Relaxed crystal structures

Cs2LiVCl6 (P-3m1), relaxed in r2SCAN+U+rVV10:
{"group": "P-3m1", "cell": {"a": 7.132, "c": 5.997}, "sites": [["Cs", "2d", "1/3", "2/3", 0.2433], ["Li", "1a", 0, 0, 0], ["V", "1b", 0, 0, 0.5], ["Cl", "6i", 0.157, 0.843, 0.7346]]}

VCl3 (P-1), relaxed in r2SCAN+U+rVV10:
{"group": "P-1", "cell": {"a": 6.045, "b": 6.045, "c": 6.731, "alpha": 64.06, "beta": 63.34, "gamma": 61.17}, "sites": [["V", "2i", 0.1707, 0.1709, 0.0005], ["Cl", "2i", 0.0661, 0.4188, 0.2364], ["Cl", "2i", 0.223, 0.9326, 0.767], ["Cl", "2i", 0.4249, 0.7762, 0.2366]]}

LiV2Cl6 (P312), relaxed in r2SCAN+U+rVV10:
{"group": "P312", "cell": {"a": 6.146, "c": 5.908}, "sites": [["Li", "1c", "1/3", "2/3", 0], ["V", "1a", 0, 0, 0], ["V", "1b", 0, 0, 0.5], ["Cl", "6l", 0.3132, 0.0005, 0.2468]]}

LiVCl3 (C2/m), relaxed in r2SCAN+U+rVV10:
{"group": "C2/m", "cell": {"a": 6.181, "b": 10.809, "c": 6.235, "beta": 109.03}, "sites": [["V", "4g", 0, 0.164, 0], ["Li", "4h", 0, 0.6626, 0.5], ["Cl", "4i", 0.2432, 0, 0.2448], ["Cl", "8j", 0.2522, 0.323, 0.246]]}

LiVCl3 (R-3), relaxed in r2SCAN+U+rVV10:
{"group": "R-3", "cell": {"a": 6.229, "c": 17.399}, "sites": [["Li", "6c", 0, 0, 0.3512], ["V", "6c", 0, 0, 0.1619], ["Cl", "18f", 0.3217, 0.0075, 0.249]]}
